Relaxed point defects in SrAgCuTe2 (Pnma)

Each is one defect in a periodic cell, named by the atoms that it adds and removes. Nearby atoms may have rearranged, and its site needn't be the most stable one. Unless it was free, the lattice is the bulk crystal's, which may come from another functional.

One interstitial H atom (Ag12Cu12HSr12Te24, charge +1), loosely relaxed in r2SCAN:
61
Lattice="-10.7329 0 0 0 0 -11.3066 0 -13.1662 0" pbc="T T T"
Te -7.44 -12.09 -11.204
Te -7.513 -7.713 -11.17
Te -7.524 -3.288 -11.161
Cu -10.095 -12.022 -10.82
Cu -10.219 -3.26 -10.801
Cu -10.217 -7.659 -10.735
Ag -5.916 -9.877 -10.429
Ag -5.945 -5.498 -10.443
Ag -5.913 -1.131 -10.399
Te -10.457 -5.447 -9.267
Te -10.448 -1.025 -9.316
Te -10.518 -9.834 -9.144
Sr -2.615 -12.09 -8.96
Sr -2.588 -7.649 -8.992
Sr -2.573 -3.31 -9.032
Sr -7.883 -12.075 -7.919
Sr -7.891 -7.643 -7.93
Sr -7.909 -3.303 -7.923
Te -5.079 -9.874 -7.681
Te -5.096 -5.486 -7.684
Te -5.079 -1.102 -7.665
Ag -0.563 -5.484 -6.525
Ag -0.574 -1.087 -6.549
Ag -0.607 -9.877 -6.389
Cu -4.837 -7.676 -6.157
Cu -4.832 -3.304 -6.151
Cu -4.848 -12.062 -6.147
Te -2.157 -7.658 -5.775
Te -2.143 -3.282 -5.822
Te -2.17 -12.094 -5.738
Te -8.569 -9.863 -5.557
Te -8.57 -5.483 -5.496
Te -8.58 -1.106 -5.531
Cu -5.906 -1.108 -5.151
Cu -5.881 -9.864 -5.145
Cu -5.886 -5.492 -5.147
Ag -10.126 -12.069 -4.808
Ag -10.157 -3.296 -4.761
Ag -10.142 -7.674 -4.744
Te -5.674 -12.071 -3.629
Te -5.635 -7.682 -3.616
Te -5.651 -3.3 -3.623
Sr -2.833 -9.858 -3.382
Sr -2.805 -5.473 -3.381
Sr -2.878 -1.155 -3.388
Sr -8.11 -9.861 -2.321
Sr -8.159 -1.141 -2.294
Sr -8.166 -5.493 -2.249
Te -0.324 -12.138 -2.101
Te -0.25 -7.708 -1.995
Te -0.291 -3.307 -2.02
Ag -4.706 -12.045 -0.939
Ag -4.764 -7.718 -0.868
Ag -4.791 -3.304 -0.871
Cu -0.471 -9.921 -0.483
Cu -0.515 -5.496 -0.499
Cu -0.511 -1.076 -0.537
H -9.824 -10.638 -0.219
Te -3.131 -9.884 -0.1
Te -3.212 -5.502 -0.129
Te -3.21 -1.094 -0.113

One interstitial H atom (Ag12Cu12HSr12Te24, charge -1), loosely relaxed in r2SCAN:
61
Lattice="-10.7329 0 0 0 0 -11.3066 0 -13.1662 0" pbc="T T T"
Te -7.513 -12.056 -11.261
Cu -0.626 -5.569 -11.234
Te -7.59 -3.274 -11.18
Cu -10.25 -3.085 -11.17
Te -7.551 -7.666 -11.128
H -0.846 -3.977 -10.961
Cu -10.208 -12.043 -10.87
Cu -10.22 -7.758 -10.689
Ag -5.951 -1.091 -10.454
Ag -5.969 -9.886 -10.402
Ag -6 -5.455 -10.378
Te -10.426 -1.091 -9.382
Te -10.464 -9.983 -9.257
Sr -2.269 -3.445 -9.145
Sr -2.55 -12.188 -9.036
Sr -2.514 -7.746 -8.93
Te -10.385 -5.858 -8.837
Sr -7.922 -12.032 -8.009
Sr -7.99 -3.36 -7.94
Sr -7.835 -7.696 -7.833
Te -5.073 -9.911 -7.662
Te -5.082 -1.134 -7.716
Te -5.08 -5.524 -7.647
Ag -0.587 -1.07 -6.65
Ag -0.571 -9.868 -6.516
Cu -4.85 -12.116 -6.169
Ag -0.645 -5.548 -6.218
Cu -4.848 -3.309 -6.17
Cu -4.848 -7.693 -6.103
Te -2.172 -3.266 -5.881
Te -2.163 -12.07 -5.802
Te -2.198 -7.76 -5.638
Te -8.522 -1.018 -5.646
Te -8.588 -9.873 -5.483
Te -8.553 -5.496 -5.4
Cu -5.882 -1.116 -5.169
Cu -5.893 -9.876 -5.135
Cu -5.883 -5.47 -5.107
Ag -10.096 -3.202 -5.055
Ag -10.171 -12.099 -4.839
Ag -10.134 -7.692 -4.601
Te -5.64 -12.072 -3.627
Te -5.677 -7.677 -3.586
Te -5.615 -3.271 -3.604
Sr -2.82 -1.106 -3.435
Sr -2.868 -9.912 -3.303
Sr -2.778 -5.415 -3.322
Te -0.229 -2.982 -2.407
Sr -8.192 -1.069 -2.378
Sr -8.182 -9.799 -2.257
Sr -8.358 -5.404 -2.184
Te -0.274 -11.907 -2.1
Te -0.328 -7.512 -1.881
Ag -4.762 -12.144 -0.871
Ag -4.843 -7.827 -0.863
Ag -4.811 -3.361 -0.806
Cu -0.519 -0.927 -0.686
Cu -0.534 -9.808 -0.504
Te -3.187 -1.18 -0.159
Te -3.204 -9.945 -0.055
Te -3.327 -5.631 -0.099

One interstitial H atom (Ag12Cu12HSr12Te24, atomic moments summing to 0.7 μB), relaxed in r2SCAN:
61
Lattice="-10.7329 0 0 0 0 -11.3066 0 -13.1662 0" pbc="T T T"
Te -7.523 -12.068 -11.155
Te -7.531 -7.655 -11.223
Te -7.528 -3.293 -11.183
Cu -10.217 -12.078 -10.792
Cu -10.215 -7.673 -10.794
Cu -10.222 -3.28 -10.788
Ag -5.959 -9.845 -10.49
Ag -5.933 -5.481 -10.43
Ag -5.948 -1.107 -10.414
Te -10.431 -9.876 -9.287
Te -10.446 -5.476 -9.272
Te -10.448 -1.093 -9.264
Sr -2.552 -12.068 -9.038
Sr -2.514 -7.659 -9.038
Sr -2.556 -3.322 -8.995
Sr -7.891 -7.648 -7.954
Sr -7.906 -12.022 -7.899
Sr -7.922 -3.259 -7.929
Te -4.992 -9.732 -7.83
Te -5.08 -5.474 -7.679
Te -5.093 -1.145 -7.666
Ag -0.663 -9.932 -6.6
Ag -0.578 -5.485 -6.519
Ag -0.582 -1.085 -6.52
Cu -4.922 -12.113 -6.216
Cu -4.843 -7.702 -6.171
Cu -4.839 -3.322 -6.134
H -6.416 -11.538 -6.033
Te -2.235 -12.093 -5.783
Te -2.149 -7.7 -5.786
Te -2.147 -3.296 -5.766
Te -8.692 -9.797 -5.519
Te -8.559 -5.456 -5.54
Te -8.569 -1.066 -5.496
Cu -6.045 -10.026 -5.328
Cu -5.888 -5.543 -5.138
Cu -5.88 -1.159 -5.07
Ag -10.175 -12.058 -4.82
Ag -10.137 -3.266 -4.77
Ag -10.177 -7.582 -4.726
Te -5.66 -7.794 -3.677
Te -5.626 -3.364 -3.6
Te -5.546 -12.167 -3.458
Sr -2.808 -9.9 -3.367
Sr -2.795 -5.516 -3.381
Sr -2.776 -1.134 -3.327
Sr -8.162 -9.892 -2.281
Sr -8.17 -5.474 -2.307
Sr -8.132 -1.094 -2.261
Te -0.243 -12.078 -2.042
Te -0.291 -7.682 -2.013
Te -0.256 -3.292 -2.024
Ag -4.788 -7.69 -0.922
Ag -4.786 -3.296 -0.855
Ag -4.756 -12.102 -0.74
Cu -0.509 -9.895 -0.512
Cu -0.512 -5.482 -0.503
Cu -0.517 -1.095 -0.508
Te -3.185 -9.867 -0.129
Te -3.208 -5.503 -0.134
Te -3.185 -1.137 -0.071
